Relaxed structures from a DFT study of BCl3 adsorbed on W(110)

They can include metastable forms and reference structures, such as a clean host or a free molecule. Learned potentials proposed many of the starting structures, and made any amorphous part.

A slab (BCl3W64), relaxed in rev-vdW-DF2 with the first 32 atoms held:
68
Lattice="10.9878 0 0 -3.6626 10.3594 0 0 0 25" pbc="T T F"
W 0 0 6
W 2.747 0 6
W 5.494 0 6
W 8.241 0 6
W -0.916 2.59 6
W 1.831 2.59 6
W 4.578 2.59 6
W 7.325 2.59 6
W -1.831 5.18 6
W 0.916 5.18 6
W 3.663 5.18 6
W 6.41 5.18 6
W -2.747 7.769 6
W 0 7.769 6
W 2.747 7.769 6
W 5.494 7.769 6
W 0.916 1.295 8.243
W 3.663 1.295 8.243
W 6.41 1.295 8.243
W 9.156 1.295 8.243
W 0 3.885 8.243
W 2.747 3.885 8.243
W 5.494 3.885 8.243
W 8.241 3.885 8.243
W -0.916 6.475 8.243
W 1.831 6.475 8.243
W 4.578 6.475 8.243
W 7.325 6.475 8.243
W -1.831 9.064 8.243
W 0.916 9.064 8.243
W 3.663 9.064 8.243
W 6.41 9.064 8.243
W 0.004 -0.001 10.485
W 1.831 2.59 10.494
W 4.581 2.586 10.485
W 7.325 2.59 10.482
W 10.07 2.591 10.49
W -1.832 5.18 10.484
W 0.914 5.181 10.49
W 3.665 5.176 10.485
W 6.4 5.187 10.492
W 0 7.77 10.482
W 2.759 7.761 10.495
W 5.481 7.779 10.505
W 8.231 7.776 10.492
W -0.911 10.358 10.485
W 1.841 10.353 10.484
W 4.59 10.351 10.495
W 0.929 1.301 12.646
W 6.414 1.308 12.634
W 9.163 1.33 12.634
W 2.746 3.87 12.646
W 5.494 3.864 12.639
W 1.8 6.457 12.634
W 7.355 6.454 12.626
W -1.812 9.071 12.639
W 0.904 9.055 12.634
W 3.671 1.289 12.654
W -0.001 3.885 12.664
W 8.243 3.889 12.657
W 4.566 6.442 12.745
W -0.919 6.471 12.657
W 3.669 9.06 12.717
W 6.436 9.086 12.745
B 4.829 8.239 14.623
Cl 4.683 6.476 15.296
Cl 6.443 8.966 15.295
Cl 3.386 9.26 15.301

A slab (BCl3W64), relaxed in rev-vdW-DF2 with the first 32 atoms held:
68
Lattice="10.9878 0 0 -3.6626 10.3594 0 0 0 25" pbc="T T F"
W 0 0 6
W 2.747 0 6
W 5.494 0 6
W 8.241 0 6
W -0.916 2.59 6
W 1.831 2.59 6
W 4.578 2.59 6
W 7.325 2.59 6
W -1.831 5.18 6
W 0.916 5.18 6
W 3.663 5.18 6
W 6.41 5.18 6
W -2.747 7.769 6
W 0 7.769 6
W 2.747 7.769 6
W 5.494 7.769 6
W 0.916 1.295 8.243
W 3.663 1.295 8.243
W 6.41 1.295 8.243
W 9.156 1.295 8.243
W 0 3.885 8.243
W 2.747 3.885 8.243
W 5.494 3.885 8.243
W 8.241 3.885 8.243
W -0.916 6.475 8.243
W 1.831 6.475 8.243
W 4.578 6.475 8.243
W 7.325 6.475 8.243
W -1.831 9.064 8.243
W 0.916 9.064 8.243
W 3.663 9.064 8.243
W 6.41 9.064 8.243
W -0.001 0.001 10.486
W 2.746 0.001 10.489
W -0.915 2.589 10.486
W 1.831 2.591 10.488
W 4.58 2.592 10.492
W 7.327 2.588 10.489
W 0.908 5.184 10.489
W 3.66 5.179 10.483
W 6.408 5.18 10.489
W 9.152 5.186 10.495
W -2.742 7.763 10.495
W 0.002 7.769 10.489
W 2.749 7.77 10.483
W 5.501 7.766 10.489
W 1.83 10.358 10.492
W 4.578 10.358 10.488
W -0.002 3.872 12.647
W 8.235 3.856 12.637
W 1.845 6.481 12.645
W 4.564 6.469 12.645
W -1.826 9.093 12.637
W 6.412 9.078 12.647
W 0.915 1.3 12.66
W 3.663 1.299 12.665
W 6.409 1.291 12.665
W 9.157 1.29 12.66
W 2.743 3.887 12.658
W 5.484 3.874 12.651
W -0.9 6.482 12.703
W 7.31 6.468 12.703
W 0.926 9.076 12.651
W 3.666 9.062 12.658
Cl 7.182 6.359 15.418
Cl -0.774 6.593 15.418
B -2.29 6.478 16.307
Cl -2.29 6.48 18.04
